Relaxed structures from a DFT study of the aqueous cleavage of the Si-Cl bond of SiCl3-Cl by water (helped by HF); 3 further explicit waters

They can include metastable forms and fragments. Learned potentials proposed many of the starting structures.

The reactants' complex (4 Cl, 1 F, 9 H, 4 O and 1 Si atoms, singlet), relaxed in B3LYP-D4 in a continuum of water:
19
pbc="F F F"
Cl -2.865 0.253 -2.201
Si -1.134 -0.63 -2.814
Cl 0.106 0.779 -3.609
Cl -0.226 -1.535 -1.236
Cl -1.563 -2.024 -4.24
O 0.11 -1.62 2.3
F 2.304 -1.137 1.446
O 2.292 1.033 -0.229
O -1.569 0.333 1.684
O -0.261 2.003 -0.008
H -0.538 -0.883 2.081
H 0.12 -1.692 3.267
H 1.367 -1.336 1.826
H 2.49 0.714 -1.123
H 2.328 0.234 0.338
H -2.337 -0.01 1.202
H -1.116 0.951 1.051
H 0.668 1.675 -0.11
H -0.175 2.89 0.372

The products' complex (4 Cl, 1 F, 9 H, 4 O and 1 Si atoms, singlet), relaxed in B3LYP-D4 in a continuum of water:
19
pbc="F F F"
Cl -0.133 2.838 -1.676
Si 0.635 1.152 -2.545
Cl -0.594 0.56 -4.063
Cl 2.479 1.611 -3.303
Cl 2.164 0.222 1.079
O 0.717 -0.07 -1.495
F -2.337 0.484 0.95
O -0.484 1.607 1.947
O 0.327 -2.301 1.51
O -1.222 -1.474 -0.282
H -0.608 -1.895 0.465
H 1.261 0.026 -0.644
H 0.372 1.169 1.698
H -0.533 1.562 2.917
H -1.741 -0.738 0.168
H 1.017 -1.594 1.477
H -1.522 0.976 1.402
H -0.585 -1.009 -0.893
H 0.789 -3.126 1.288

An intermediate (4 Cl, 1 F, 9 H, 4 O and 1 Si atoms, singlet), relaxed in B3LYP-D4 in a continuum of water:
19
pbc="F F F"
Cl -1.791 -3.91 1.415
Si -1.308 -2.073 0.286
Cl -0.035 -1.375 1.811
Cl -0.475 -3.187 -1.293
Cl -3.323 -1.469 0.289
O 1.49 -0.137 -1.559
F 0.564 2.74 1.269
O -0.956 -0.569 -0.704
O 2.407 1.37 0.54
O -1.668 1.726 0.118
H 1.504 0.353 -2.398
H 2.116 0.802 -0.218
H -0.899 2.131 0.58
H 2.024 -0.933 -1.718
H -0.018 -0.445 -1.056
H 1.349 2.149 0.973
H 2.682 0.754 1.239
H -1.275 0.351 -0.343
H -2.389 1.721 0.768

An intermediate (4 Cl, 1 F, 9 H, 4 O and 1 Si atoms, singlet), relaxed in B3LYP-D4 in a continuum of water:
19
pbc="F F F"
Cl -2.778 -0.244 -1.31
Si -0.722 -1.415 -1.414
Cl 0.146 0.246 -2.341
Cl -1.648 -2.831 -2.639
Cl 1.191 -2.544 -1.406
O -0.786 -1.506 0.248
F 0.05 2.296 1.431
O 0.956 -0.093 1.7
O 3.025 -0.385 0.279
O -1.742 2.528 -0.136
H -1.633 -1.197 0.617
H 2.715 -1.081 -0.333
H -0.741 2.381 0.754
H 0.301 -0.681 1.219
H 0.617 0.849 1.607
H 3.781 -0.773 0.748
H 1.851 -0.174 1.171
H -2.073 1.663 -0.473
H -2.509 2.96 0.277

An intermediate (4 Cl, 1 F, 9 H, 4 O and 1 Si atoms, singlet), relaxed in B3LYP-D4 in a continuum of water:
19
pbc="F F F"
Cl -0.146 1.78 -1.419
Si 1.055 0.2 -2.128
Cl 1.782 0.25 -4.102
Cl 1.522 -1.429 -0.876
Cl 2.915 1.287 -1.408
O 2.214 0.951 1.767
F -0.333 -0.61 -2.656
O -0.425 0.678 2.147
O -2.389 -1.316 -0.944
O -1.345 -1.482 1.361
H 2.548 1.736 2.228
H -0.946 -0.537 1.68
H -2.035 -1.752 1.992
H 0.552 0.792 1.972
H -0.864 1.429 1.716
H -3.068 -0.623 -0.988
H 2.457 1.088 0.83
H -1.785 -1.391 0.423
H -1.708 -1.054 -1.597

An intermediate (4 Cl, 1 F, 9 H, 4 O and 1 Si atoms, singlet), relaxed in B3LYP-D4 in a continuum of water:
19
pbc="F F F"
Cl 2.01 3.2 -0.79
Si 1.808 1.109 -0.074
Cl 3.972 0.738 -0.077
Cl 1.637 0.409 -2.252
Cl 1.815 1.786 2.058
O -1.401 -2.124 0.297
F 1.432 -0.436 0.403
O -0.065 1.396 -0.125
O -0.987 -1.31 -1.999
O -1.486 0.083 1.675
H -0.654 -2.666 0.611
H -1.188 -1.793 -0.706
H -2.384 0.421 1.834
H -0.341 2.328 -0.174
H -0.613 0.938 0.585
H -0.15 -0.791 -2.066
H -1.451 -1.301 0.891
H -1.056 0.049 2.547
H -0.9 -2.036 -2.638
